Relaxed structures from a DFT study of the reaction Si-CH3 + HF → Si-F + CH4 of one molecule with one Si-CH3 bond in organosilicate glass (SiCOH) with one methyl group to three Si (modelled as Si30C10O55H30)

They can include metastable forms, forms that only their symmetry keeps from distorting, and reference structures, such as a clean host or a free molecule. Many lattices were held, and may come from another functional. Learned potentials proposed many of the starting structures, and made any amorphous part.

A cell of the film with the gas or its products, at a minimum along the reaction's path (10 C, 1 F, 31 H, 55 O and 30 Si atoms), relaxed in r2SCAN+rVV10:
127
Lattice="11.9381 -0.1924 -0.2767 -0.1928 12.2302 -0.2485 -0.2786 -0.251 11.684" pbc="T T T"
Si 3.617 7.798 -0.158
F 8.899 10.241 -0.145
O 5.86 3.083 0.031
H 8.555 6.925 0.02
O 3.04 9.306 -0.009
O 1.324 11.259 0.005
O 3.452 4.259 0.091
O 0.856 4.651 0.132
H 0.042 1.662 0.335
Si 4.279 2.883 0.331
O 2.503 6.714 0.262
Si 7.393 10.468 0.282
O 10.383 5.08 0.73
Si 2.274 5.171 0.743
O 4.946 7.591 0.721
O 7.771 4.673 0.882
O 7.363 11.876 1.071
H 1.499 2.15 1.203
C 0.6 1.533 1.265
O 6.919 9.292 1.274
Si 0.863 12.02 1.355
H 11.656 7.807 1.548
Si 9.164 4.654 1.723
O 11.562 10.974 1.707
H 9.522 2.213 1.788
O 4.148 2.551 1.937
Si 5.883 8.193 1.866
H -0.005 1.924 2.088
H 1.374 8.51 2.197
C 9.496 3.032 2.516
O 6.719 6.992 2.508
O 2.057 12 2.491
C 2.257 5.08 2.581
C 0.359 8.431 2.602
Si 6.849 0.055 2.708
O 6.497 1.614 2.663
O 5.279 11.442 2.659
H 2.071 4.057 2.924
O 9.004 5.785 2.896
Si 11.659 9.866 2.894
H 10.457 3.056 3.041
H 3.216 5.407 2.998
H 1.474 5.726 2.989
O 4.931 8.856 2.998
Si 5.211 2.467 3.139
H 8.719 2.796 3.25
H 0.395 7.738 3.451
O 10.163 9.72 3.484
O 5.794 3.914 3.571
Si 7.819 6.617 3.62
Si 4.86 10.288 3.729
O 7.623 11.974 3.722
Si 2.087 11.511 4.042
O 8.406 7.945 4.297
O 3.377 10.554 4.275
O 0.723 10.687 4.324
O 4.541 1.801 4.449
O 7.092 5.791 4.809
Si 9.427 9.095 4.764
O 5.956 10.322 4.933
Si 6.235 4.451 5.034
Si 7.319 11.198 5.114
H 10.223 5.401 5.183
O 2.413 0.544 5.312
O 8.573 10.268 5.475
Si 3.7 1.409 5.773
O 7.189 3.344 5.789
O 10.514 8.508 5.788
O 4.871 4.734 5.87
C 10.157 5.685 6.238
H 9.099 5.799 6.499
O 0.736 7.24 6.502
O 7.269 0.017 6.562
O 3.266 2.746 6.578
Si 11.078 7.23 6.602
O 4.637 0.495 6.727
H 10.557 4.857 6.835
Si 3.721 4.262 6.925
O 2.402 5.199 6.884
Si 7.411 3.188 7.399
Si 1.906 6.64 7.449
H 7.533 9.142 7.37
Si 6.049 0.511 7.514
O 3.215 7.609 7.476
O 6.391 2.036 7.937
O 8.899 2.868 7.958
O 6.998 4.629 7.997
H 8.471 10.425 8.14
O 10.972 7.595 8.192
C 7.73 9.645 8.32
O 4.386 4.396 8.408
O 5.615 6.757 8.361
H 2.245 9.749 8.381
Si 4.384 7.789 8.588
O 4.925 9.296 8.571
O 5.767 11.778 8.553
Si 5.743 5.21 8.823
H 1.252 11.133 8.826
O 1.258 6.537 8.947
H 8.181 8.906 8.986
Si 6.155 10.263 9.025
C 2.082 10.498 9.159
H 2.975 11.125 9.213
H 8.792 0.265 9.425
H 10.533 0.573 9.396
Si 9.204 2.645 9.572
Si 0.013 7.324 9.678
C 9.59 0.875 9.862
H 3.66 1.514 9.905
H 8.459 6.325 9.961
O 3.748 7.345 9.991
O 10.407 3.626 10.055
O 7.846 3.043 10.376
O 6.051 5.019 10.394
O 11.173 6.133 10.39
H 7.277 7.528 10.517
O 0.466 8.627 10.515
H 9.036 7.867 10.632
C 8.265 7.102 10.703
O 6.19 10.279 10.656
Si 1.589 9.787 10.783
H 9.636 0.635 10.929
C 3.41 1.269 10.944
H 2.335 1.089 10.998
Si 11.041 4.692 11.102
H 3.931 0.339 11.2
Si 6.752 3.834 11.265

A cell of the film after the reaction, with the volatile product taken out (9 C, 1 F, 27 H, 55 O and 30 Si atoms), relaxed in r2SCAN+rVV10:
122
Lattice="11.9381 -0.1924 -0.2767 -0.1928 12.2302 -0.2485 -0.2786 -0.251 11.684" pbc="T T T"
Si 3.603 7.778 -0.183
F 8.851 10.016 -0.18
O 3.049 9.296 -0.064
O 1.312 11.235 -0.001
O 5.852 3.207 0.07
O 3.402 4.247 0.112
O 0.82 4.681 0.113
O 2.463 6.718 0.224
H 0.108 1.674 0.253
Si 7.388 10.366 0.31
Si 4.288 2.915 0.369
Si 2.233 5.187 0.737
O 10.381 5.205 0.707
O 4.891 7.543 0.749
O 7.784 4.815 0.841
O 7.462 11.762 1.121
C 0.619 1.544 1.21
H 1.522 2.159 1.193
O 6.89 9.196 1.293
Si 0.859 12.031 1.331
H 11.603 7.849 1.559
H 9.507 2.305 1.677
Si 9.168 4.753 1.689
O 11.544 11.019 1.699
Si 5.83 8.131 1.899
H -0.025 1.94 2
O 4.175 2.576 1.975
H 1.327 8.546 2.192
C 9.49 3.102 2.429
O 2.055 12.016 2.466
O 6.521 1.559 2.597
C 2.209 5.115 2.576
O 6.636 6.924 2.567
C 0.314 8.473 2.605
O 5.314 11.394 2.64
Si 6.889 0.003 2.71
H 10.454 3.103 2.95
H 2.04 4.092 2.928
O 9.015 5.847 2.893
Si 11.63 9.915 2.894
H 3.163 5.46 2.992
H 1.415 5.753 2.978
O 4.895 8.829 3.023
Si 5.274 2.435 3.14
H 8.716 2.848 3.159
H 0.355 7.783 3.457
O 10.13 9.788 3.485
O 5.891 3.868 3.573
Si 7.804 6.623 3.632
Si 4.857 10.274 3.731
O 7.62 11.975 3.766
Si 2.087 11.535 4.02
O 8.35 7.994 4.26
O 3.373 10.573 4.255
O 0.713 10.731 4.311
O 4.634 1.755 4.463
Si 9.403 9.109 4.745
O 7.16 5.76 4.843
O 5.942 10.315 4.945
Si 6.291 4.422 5.04
Si 7.307 11.187 5.148
H 10.259 5.348 5.165
O 2.441 0.572 5.283
O 8.558 10.251 5.521
O 10.514 8.469 5.707
Si 3.741 1.402 5.769
O 7.218 3.301 5.807
O 4.911 4.727 5.844
C 10.199 5.649 6.216
O 0.756 7.234 6.449
O 3.308 2.756 6.547
H 9.143 5.744 6.487
Si 11.095 7.216 6.544
O 7.26 -0.001 6.6
O 4.63 0.482 6.766
H 10.621 4.838 6.822
Si 3.756 4.271 6.899
O 2.439 5.209 6.85
Si 7.418 3.166 7.419
Si 1.916 6.643 7.414
H 7.59 9.171 7.441
O 3.212 7.628 7.467
Si 6.045 0.498 7.553
O 6.384 2.028 7.964
O 8.895 2.834 7.994
O 7.019 4.629 7.977
O 10.988 7.625 8.121
O 5.629 6.784 8.302
O 4.414 4.416 8.385
H 2.257 9.796 8.355
C 7.714 9.543 8.46
H 8.553 10.243 8.467
Si 4.384 7.79 8.577
O 4.897 9.307 8.6
O 5.789 11.763 8.593
Si 5.768 5.244 8.784
H 1.231 11.154 8.81
O 1.249 6.534 8.903
H 7.995 8.687 9.084
Si 6.137 10.243 9.085
C 2.071 10.53 9.142
H 2.952 11.172 9.214
H 8.729 0.264 9.511
H 10.474 0.544 9.467
Si 9.177 2.637 9.613
Si 0.003 7.336 9.62
C 9.539 0.867 9.936
H 3.714 1.518 9.948
O 3.776 7.296 9.979
O 10.377 3.62 10.088
O 11.122 6.147 10.302
O 7.815 3.065 10.397
O 6.09 5.106 10.358
O 0.469 8.624 10.471
O 6.143 10.268 10.718
Si 1.585 9.786 10.752
H 9.59 0.642 11.006
C 3.492 1.263 10.992
H 2.43 1.023 11.059
Si 11.015 4.736 11.075
H 4.068 0.365 11.245
Si 6.751 3.924 11.261

A cell of the film after the reaction, with the volatile product taken out (9 C, 1 F, 27 H, 55 O and 30 Si atoms), relaxed in r2SCAN+rVV10:
122
Lattice="11.9381 -0.1924 -0.2767 -0.1928 12.2302 -0.2485 -0.2786 -0.251 11.684" pbc="T T T"
F 8.789 9.991 -0.256
Si 3.548 7.755 -0.242
O 2.982 9.265 -0.082
O 5.819 3.183 0.038
O 3.359 4.203 0.042
O 0.777 4.637 0.036
O 1.243 11.205 -0.049
O 2.413 6.675 0.125
H 0.057 1.654 0.197
Si 7.321 10.333 0.225
Si 4.251 2.878 0.312
Si 2.19 5.149 0.656
O 10.354 5.175 0.656
O 4.827 7.497 0.696
O 7.753 4.812 0.758
O 7.382 11.734 1.027
C 0.582 1.529 1.146
H 1.493 2.129 1.104
O 6.824 9.164 1.209
Si 0.802 12.015 1.279
H 11.556 7.849 1.472
H 9.454 2.284 1.599
Si 9.126 4.732 1.623
O 11.479 11.022 1.658
Si 5.775 8.098 1.832
H -0.043 1.946 1.942
O 4.12 2.536 1.916
H 1.277 8.551 2.112
C 9.428 3.075 2.357
O 2.001 11.989 2.41
O 6.471 1.525 2.539
C 2.165 5.101 2.496
O 6.594 6.898 2.497
C 0.264 8.467 2.524
Si 6.83 -0.034 2.63
O 5.253 11.362 2.57
O 8.97 5.822 2.83
Si 11.574 9.899 2.834
H 10.385 3.069 2.891
H 2.014 4.08 2.861
H 3.113 5.468 2.908
H 1.361 5.73 2.889
O 4.847 8.796 2.96
Si 5.222 2.4 3.081
H 8.643 2.817 3.075
H 0.309 7.768 3.367
O 10.078 9.758 3.43
O 5.835 3.835 3.509
Si 7.757 6.597 3.567
Si 4.802 10.243 3.665
O 7.578 11.919 3.671
Si 2.034 11.504 3.963
O 8.297 7.966 4.201
O 3.318 10.538 4.191
O 0.66 10.702 4.256
O 4.586 1.718 4.404
Si 9.348 9.082 4.689
O 7.108 5.731 4.772
O 5.888 10.291 4.877
Si 6.237 4.395 4.974
H 10.198 5.325 5.111
Si 7.255 11.161 5.068
O 2.39 0.539 5.226
O 8.502 10.226 5.46
Si 3.689 1.372 5.709
O 7.165 3.278 5.742
O 10.454 8.443 5.657
O 4.858 4.704 5.777
C 10.143 5.623 6.163
H 9.088 5.718 6.439
O 0.7 7.21 6.387
O 7.206 -0.002 6.497
O 3.252 2.73 6.476
Si 11.041 7.19 6.489
O 4.574 0.457 6.713
Si 3.7 4.245 6.828
H 10.57 4.812 6.765
O 2.382 5.183 6.779
Si 1.863 6.616 7.347
Si 7.368 3.142 7.354
O 3.16 7.599 7.397
H 7.581 9.126 7.373
Si 6.002 0.475 7.475
O 6.336 2.002 7.899
O 8.846 2.814 7.927
O 6.963 4.601 7.915
O 10.939 7.596 8.067
O 5.571 6.751 8.242
O 4.355 4.386 8.316
H 2.211 9.781 8.316
C 7.689 9.497 8.395
H 8.534 10.189 8.419
Si 4.336 7.772 8.5
O 4.868 9.283 8.48
O 5.775 11.73 8.508
Si 5.709 5.211 8.721
O 1.203 6.507 8.84
H 1.25 11.179 8.794
H 7.95 8.639 9.024
Si 6.106 10.206 8.993
C 2.058 10.51 9.116
H 2.966 11.109 9.202
H 8.693 0.238 9.445
H 10.436 0.532 9.397
Si 9.125 2.616 9.546
Si -0.04 7.309 9.561
C 9.5 0.848 9.867
H 3.696 1.473 9.889
O 3.731 7.325 9.917
O 10.319 3.605 10.023
O 11.085 6.122 10.25
O 7.76 3.036 10.329
O 6.025 5.069 10.294
O 0.425 8.601 10.406
O 6.083 10.22 10.626
Si 1.536 9.76 10.712
H 9.554 0.623 10.938
C 3.481 1.219 10.934
H 2.423 0.959 11.004
Si 10.973 4.707 11.013
H 4.074 0.334 11.19
Si 6.705 3.899 11.199

A cell of the film after the gas was taken out (10 C, 30 H, 55 O and 30 Si atoms), relaxed in r2SCAN+rVV10:
125
Lattice="11.9381 -0.1924 -0.2767 -0.1928 12.2302 -0.2485 -0.2786 -0.251 11.684" pbc="T T T"
Si 3.586 7.627 -0.202
C 9.152 9.689 -0.231
O 3.038 9.148 -0.084
O 5.839 3.071 0.028
O 1.311 11.094 -0.012
O 3.387 4.105 0.075
O 0.803 4.527 0.11
O 2.432 6.572 0.187
Si 7.452 10.186 0.239
H 0.082 1.511 0.291
Si 4.277 2.775 0.336
Si 2.223 5.042 0.713
O 10.361 5.058 0.694
H 9.794 9.714 0.652
O 7.765 4.675 0.822
O 4.853 7.375 0.75
O 7.441 11.612 1.045
C 0.615 1.384 1.236
H 1.51 2.009 1.201
O 6.83 9.075 1.252
Si 0.881 11.874 1.338
H 11.729 7.66 1.594
H 9.488 2.169 1.667
Si 9.145 4.613 1.677
O 11.583 10.84 1.714
O 4.169 2.442 1.942
Si 5.805 8.002 1.874
H -0.017 1.769 2.042
H 1.434 8.408 2.241
C 9.464 2.964 2.421
O 6.628 6.802 2.543
O 2.08 11.851 2.465
Si 6.883 -0.15 2.637
O 6.511 1.411 2.55
C 2.224 4.974 2.552
C 0.418 8.312 2.643
O 5.303 11.257 2.614
H 10.426 2.967 2.945
H 2.09 3.947 2.906
O 8.999 5.717 2.872
Si 11.687 9.741 2.915
H 3.174 5.346 2.955
H 1.419 5.589 2.965
O 4.872 8.689 3.009
Si 5.273 2.293 3.103
H 8.687 2.706 3.146
O 5.893 3.726 3.539
H 0.467 7.635 3.503
O 10.173 9.585 3.459
Si 7.788 6.497 3.611
Si 4.867 10.137 3.71
O 7.631 11.831 3.689
Si 2.109 11.393 4.028
O 8.338 7.861 4.252
O 3.398 10.444 4.276
O 0.739 10.587 4.335
O 4.625 1.628 4.429
Si 9.408 8.964 4.727
O 7.141 5.63 4.817
O 5.975 10.174 4.906
Si 6.28 4.287 5.008
Si 7.329 11.068 5.085
H 10.22 5.21 5.167
O 2.441 0.445 5.27
O 8.592 10.149 5.463
Si 3.747 1.273 5.742
O 10.494 8.326 5.718
O 7.213 3.174 5.778
O 4.898 4.589 5.812
C 10.162 5.508 6.219
O 0.728 7.079 6.444
O 7.275 -0.11 6.53
O 3.309 2.618 6.529
H 9.107 5.611 6.489
Si 11.07 7.067 6.547
O 4.642 0.347 6.725
H 10.579 4.693 6.822
O 2.421 5.062 6.832
Si 3.749 4.135 6.874
H 7.432 9.001 7.277
Si 7.414 3.038 7.39
Si 1.895 6.491 7.403
Si 6.063 0.362 7.501
O 3.188 7.478 7.452
O 6.391 1.89 7.933
O 7.01 4.499 7.95
O 8.893 2.713 7.966
O 10.968 7.476 8.126
H 8.51 10.01 8.249
O 5.617 6.656 8.278
C 7.644 9.346 8.292
H 2.224 9.66 8.332
O 4.408 4.288 8.359
O 5.812 11.614 8.529
Si 4.363 7.652 8.557
O 4.852 9.176 8.568
Si 5.761 5.116 8.759
H 1.208 11.021 8.806
O 1.233 6.384 8.896
H 7.926 8.459 8.87
Si 6.127 10.086 9.02
C 2.049 10.392 9.124
H 2.933 11.03 9.189
H 8.723 0.131 9.486
H 10.471 0.417 9.459
Si 9.167 2.51 9.584
Si -0.006 7.191 9.617
C 9.529 0.739 9.913
H 3.7 1.366 9.921
O 3.769 7.15 9.962
O 10.37 3.485 10.066
O 6.088 4.98 10.332
O 11.114 6.01 10.309
O 7.808 2.939 10.369
O 0.452 8.487 10.46
O 6.185 10.102 10.642
Si 1.578 9.644 10.736
H 9.322 10.101 10.706
H 9.565 0.532 10.987
H 2.418 0.877 11.038
C 3.48 1.117 10.967
Si 11.003 4.59 11.068
H 8.884 8.419 11.051
H 4.058 0.221 11.224
Si 6.74 3.791 11.234

A cell of the film with the gas or its products, at a minimum along the reaction's path (10 C, 1 F, 31 H, 55 O and 30 Si atoms), relaxed in r2SCAN+rVV10:
127
Lattice="11.9512 -0.0943 0.067 -0.0942 12.1278 0.0674 0.0664 0.0679 11.9111" pbc="T T T"
Si 2.752 2.362 0.195
O 2.583 5.884 0.172
Si 9.649 11.797 0.315
O 2.998 10.649 0.424
O 8.719 3.573 0.619
C 7.945 11.173 0.58
Si 8.331 5.158 0.678
O 3.451 1.079 0.894
O 9.696 6.047 0.861
H 7.976 10.145 0.958
O 1.728 3.01 1.238
O 0.303 6.81 1.285
H 7.398 11.789 1.3
O 11.448 4.245 1.517
O 10.568 11.497 1.638
Si 2.777 11.791 1.551
Si 10.997 5.772 1.771
O 1.185 12.002 1.77
H 6.242 4.92 1.931
Si 0.423 3.226 2.132
C 7.186 5.454 2.083
O 11.538 1.767 2.248
H 6.959 6.522 2.166
Si 11.8 0.186 2.368
H 4.399 2.458 2.86
H 7.619 5.121 3.032
H 4.615 11.008 3.005
H 9.717 8.589 3.088
C 3.542 11.196 3.108
H 5.348 0.993 3.156
H 6.098 2.582 3.317
O 10.586 5.964 3.322
H 3.062 10.239 3.345
H 11.453 8.482 3.413
H 8.728 11.039 3.393
C 5.175 2.014 3.491
H 10.633 10.03 3.546
O 0.881 3.676 3.605
C 10.523 8.966 3.728
H 8.183 0.451 3.924
H 5.371 6.376 3.865
H 3.376 11.869 3.953
O 11.662 11.986 4.017
H 7.103 11.114 4.087
C 8.126 11.499 4.178
O 2.696 5.169 4.74
Si 10.543 5.709 4.92
C 5.148 6.568 4.918
Si 1.27 4.451 4.961
H 4.628 7.529 4.979
O 10.788 2.05 5.172
Si 4.79 2.202 5.278
O 9.632 4.412 5.275
O 0.116 5.519 5.34
Si 11.407 0.559 5.362
O 4.854 3.803 5.535
H 6.096 6.652 5.458
Si 10.192 8.623 5.499
Si 4.094 5.23 5.591
O 3.311 1.619 5.719
O 9.923 7.01 5.659
Si 8.749 11.136 5.879
O 8.31 2.24 5.999
Si 9.744 2.972 6.009
O 0.83 0.775 6.147
O 5.863 1.352 6.145
O 8.927 9.514 6.073
O 1.39 3.378 6.173
O 10.229 11.772 6.178
O 11.513 9.003 6.374
H 4.407 9.306 6.353
Si 1.934 1.895 6.507
Si 7.301 1.296 6.866
O 7.731 11.872 6.928
O 3.682 5.504 7.13
H 4.314 10.835 7.234
C 4.458 9.754 7.349
O 10.28 3.126 7.524
H 5.467 9.592 7.742
Si 0.084 9.189 7.823
O 1.699 9.241 7.811
H 5.857 6.16 7.984
O 2.173 1.829 8.138
F 4.49 2.914 8.108
O 1.293 6.043 8.115
H 7.613 6.06 8.214
H 3.637 2.53 8.298
O 7.252 1.873 8.354
Si 2.882 5.999 8.414
Si 3.182 9.06 8.465
O 11.442 10.403 8.623
C 6.667 6.336 8.694
O 11.493 7.827 8.74
O 3.4 7.481 8.807
O 10.787 5.312 8.914
H 6.71 7.406 8.919
Si 10.733 3.698 8.96
Si 0.043 6.449 9.07
O 0.278 3.282 9.263
Si 1.153 1.944 9.431
O 0.148 0.698 9.464
H 4.259 1.069 9.665
O 3.122 4.996 9.66
Si 6.539 2.178 9.786
H 5.536 12.101 9.772
O 6.288 3.776 9.917
O 3.241 9.822 9.901
Si 11.665 11.203 9.999
C 5.239 0.916 10.11
O 9.707 3.235 10.092
Si 6.463 5.358 10.231
O 0.518 6.445 10.616
O 2.064 1.969 10.749
O 0.932 10.686 10.788
O 7.648 1.843 10.94
O 10.341 11.14 10.91
O 5.153 5.803 11.128
H 5.119 0.767 11.184
Si 3.701 5.105 11.173
O 7.758 5.65 11.166
Si 2.28 9.906 11.192
Si 9.031 2.534 11.38
H 7.454 11.245 11.552
O 1.888 8.44 11.738
O 3.877 3.596 11.758
O 9.957 1.344 11.935
Si 1.363 6.932 11.906

A cell of the film with the gas or its products, at a minimum along the reaction's path (10 C, 1 F, 31 H, 55 O and 30 Si atoms), relaxed in r2SCAN+rVV10:
127
Lattice="11.9512 -0.0943 0.067 -0.0942 12.1278 0.0674 0.0664 0.0679 11.9111" pbc="T T T"
Si 2.754 2.352 0.191
O 2.597 5.849 0.251
O 2.992 10.653 0.342
Si 9.603 11.766 0.282
C 7.88 11.191 0.534
O 8.868 3.546 0.662
Si 8.401 5.106 0.757
O 3.455 1.057 0.87
O 9.728 6.05 0.939
H 7.873 10.154 0.886
O 1.814 3.012 1.309
O 0.323 6.877 1.277
H 7.355 11.81 1.267
O 11.564 4.299 1.546
Si 2.728 11.774 1.482
O 10.489 11.536 1.64
O 1.125 12.001 1.633
Si 11.06 5.805 1.809
H 6.322 4.783 2.015
O 11.55 1.803 2.189
Si 0.481 3.236 2.161
C 7.253 5.337 2.175
Si 11.774 0.211 2.302
H 7.001 6.396 2.289
H 4.434 2.21 2.848
H 4.476 10.915 2.999
H 7.701 4.988 3.113
H 9.688 8.585 3.098
C 3.408 11.141 3.064
H 5.404 0.787 3.257
H 6.121 2.398 3.332
H 2.884 10.2 3.274
O 10.692 5.987 3.37
H 11.426 8.519 3.42
H 8.609 10.979 3.405
C 5.204 1.825 3.522
H 10.568 10.044 3.571
O 0.909 3.638 3.662
C 10.484 8.974 3.741
H 8.073 0.393 3.938
H 5.219 6.545 3.939
H 3.233 11.814 3.909
O 11.683 12.008 3.948
H 7.01 11.05 4.163
C 8.033 11.445 4.207
O 2.646 5.209 4.848
Si 1.261 4.391 5.043
Si 10.547 5.685 4.952
C 5.15 6.542 5.031
O 10.796 2.047 5.151
O 9.596 4.397 5.231
Si 11.417 0.549 5.307
Si 4.782 2.098 5.288
H 4.731 7.502 5.347
O 4.807 3.727 5.436
O 0.078 5.419 5.447
H 6.162 6.46 5.438
Si 10.17 8.606 5.511
Si 4.09 5.163 5.597
O 3.322 1.513 5.747
O 9.913 6.988 5.675
Si 8.734 11.118 5.884
O 8.316 2.217 5.975
Si 9.742 2.963 5.981
O 0.833 0.729 6.087
O 8.911 9.496 6.102
O 10.229 11.747 6.09
O 5.877 1.335 6.205
O 1.457 3.309 6.23
H 4.25 9.714 6.191
O 11.498 8.97 6.377
Si 1.955 1.797 6.56
Si 7.331 1.297 6.892
O 7.771 11.876 6.972
O 3.782 5.27 7.218
C 4.398 10.002 7.237
H 4.263 11.088 7.3
O 10.274 3.145 7.494
H 5.434 9.778 7.513
H 4.291 3.867 7.834
Si 0.078 9.203 7.817
O 1.69 9.309 7.773
F 4.475 2.945 8.01
O 1.379 6.075 8.106
H 5.931 6.465 8.132
O 2.092 1.628 8.165
Si 3.206 9.152 8.337
O 7.315 1.921 8.364
Si 2.966 6.052 8.385
H 7.678 6.362 8.417
O 3.536 7.554 8.475
O 11.388 10.405 8.599
O 11.564 7.831 8.767
Si 10.76 3.693 8.929
O 10.866 5.307 8.875
C 6.71 6.567 8.89
Si 0.113 6.443 9.066
O 0.287 3.235 9.223
H 6.722 7.608 9.228
Si 1.126 1.874 9.443
H 4.244 1.314 9.541
H 5.538 0.117 9.595
O 0.07 0.669 9.579
O 3.23 5.175 9.706
Si 6.536 2.287 9.752
O 6.276 3.899 9.794
O 3.288 9.766 9.84
C 5.189 1.068 10.02
Si 11.631 11.148 10.009
O 9.718 3.271 10.067
Si 6.497 5.425 10.311
O 0.581 6.402 10.616
O 0.934 10.577 10.701
O 2.001 1.97 10.789
O 7.593 2.007 10.965
O 10.33 11.016 10.95
H 5.036 0.895 11.086
Si 2.311 9.866 11.12
Si 3.746 5.125 11.242
O 7.806 5.584 11.252
O 5.21 5.799 11.277
Si 9.053 2.557 11.354
H 7.389 11.305 11.505
O 3.881 3.577 11.712
O 1.982 8.394 11.688
O 9.927 1.292 11.812
Si 1.4 6.917 11.914

A cell of the film with the gas or its products, at a minimum along the reaction's path (10 C, 1 F, 31 H, 55 O and 30 Si atoms), relaxed in r2SCAN+rVV10:
127
Lattice="11.9512 -0.0943 0.067 -0.0942 12.1278 0.0674 0.0664 0.0679 11.9111" pbc="T T T"
O 2.605 5.945 0.149
O 9.177 1.202 0.187
Si 2.832 2.472 0.154
O 2.921 10.804 0.329
Si 9.478 11.76 0.342
O 8.685 3.747 0.551
Si 8.344 5.343 0.56
C 8.053 10.663 0.717
O 3.533 1.182 0.831
O 9.741 6.172 0.775
O 1.812 3.105 1.225
H 8.403 9.759 1.224
O 0.339 6.908 1.318
O 11.507 4.354 1.409
H 7.309 11.15 1.353
O 10.609 11.618 1.515
Si 2.815 11.919 1.493
O 1.333 0.022 1.744
Si 11.015 5.858 1.718
H 6.237 5.147 1.772
C 7.17 5.7 1.925
Si 0.458 3.326 2.044
H 6.926 6.766 1.978
O 11.533 1.886 2.077
Si 11.802 0.314 2.286
H 4.769 11.226 2.817
H 7.597 5.397 2.888
H 5.192 1.432 3.035
H 4.258 2.932 3.004
H 9.699 8.657 3.019
C 3.69 11.303 2.985
H 3.316 10.296 3.205
O 10.543 5.982 3.261
H 8.656 11.163 3.347
H 5.974 2.962 3.434
H 11.422 8.575 3.407
C 5.045 2.388 3.539
H 10.577 10.114 3.509
O 0.838 3.742 3.553
C 10.474 9.047 3.688
O 11.66 0.007 3.865
H 8.117 0.572 3.888
H 5.495 6.002 3.898
H 3.509 11.926 3.865
H 7.019 11.242 4.01
C 8.042 11.617 4.126
H 4.791 7.378 4.748
O 2.661 5.175 4.776
Si 1.213 4.474 4.939
Si 10.486 5.752 4.865
C 5.22 6.381 4.886
O 10.7 2.117 5.188
Si 11.33 0.624 5.319
Si 4.663 2.268 5.332
O 9.563 4.473 5.252
O 0.058 5.556 5.3
Si 10.071 8.679 5.441
H 6.137 6.477 5.478
O 9.831 7.058 5.566
O 3.211 1.582 5.654
Si 4.019 5.258 5.688
Si 8.661 11.202 5.814
O 4.649 3.778 5.935
O 8.218 2.329 5.997
Si 9.665 3.049 6.018
O 8.782 9.569 5.969
O 0.74 0.801 6.118
O 5.774 1.374 6.106
O 1.317 3.384 6.13
O 10.158 11.795 6.097
H 4.256 9.042 6.395
O 11.325 9.054 6.395
Si 1.867 1.903 6.498
Si 7.215 1.35 6.824
O 7.676 11.944 6.897
H 4.057 10.698 6.987
O 3.602 5.805 7.147
C 4.26 9.666 7.294
O 10.174 3.224 7.541
O 1.518 9.168 7.747
H 5.263 9.636 7.728
Si 11.86 9.065 7.905
O 2.147 1.845 8.088
H 5.775 7.068 8.114
O 1.176 5.99 8.188
H 7.544 6.974 8.244
O 7.115 1.928 8.32
Si 2.767 6.079 8.476
Si 2.972 9.097 8.466
O 11.317 7.757 8.702
O 11.333 10.364 8.704
C 6.615 7.094 8.813
Si 10.655 3.625 9.03
O 3.174 7.561 8.991
O 10.71 5.241 9.161
Si 11.89 6.342 9.216
O 0.199 3.19 9.26
O 6.401 4.317 9.309
H 6.639 8.08 9.287
H 5.164 11.7 9.294
Si 1.212 1.941 9.41
O 0.315 0.615 9.521
Si 6.418 2.719 9.53
F 4.926 2.196 9.628
O 3.143 5.027 9.644
H 6.896 11.382 9.593
O 2.941 10.002 9.81
C 5.892 11.339 10.022
O 9.625 2.997 10.094
Si 6.491 5.77 10.071
Si 11.576 11.212 10.051
H 5.642 10.312 10.295
O 2.113 2.103 10.727
O 0.507 6.597 10.655
O 10.176 11.388 10.822
O 7.2 2.369 10.894
H 5.839 11.967 10.913
O 7.806 5.817 11.022
O 0.649 10.555 10.983
Si 3.741 5.197 11.146
O 5.181 5.926 11.053
Si 2.141 9.984 11.212
Si 8.731 2.61 11.389
H 7.629 10.427 11.701
O 3.97 3.717 11.768
O 1.997 8.501 11.816
Si 1.399 7.019 11.934
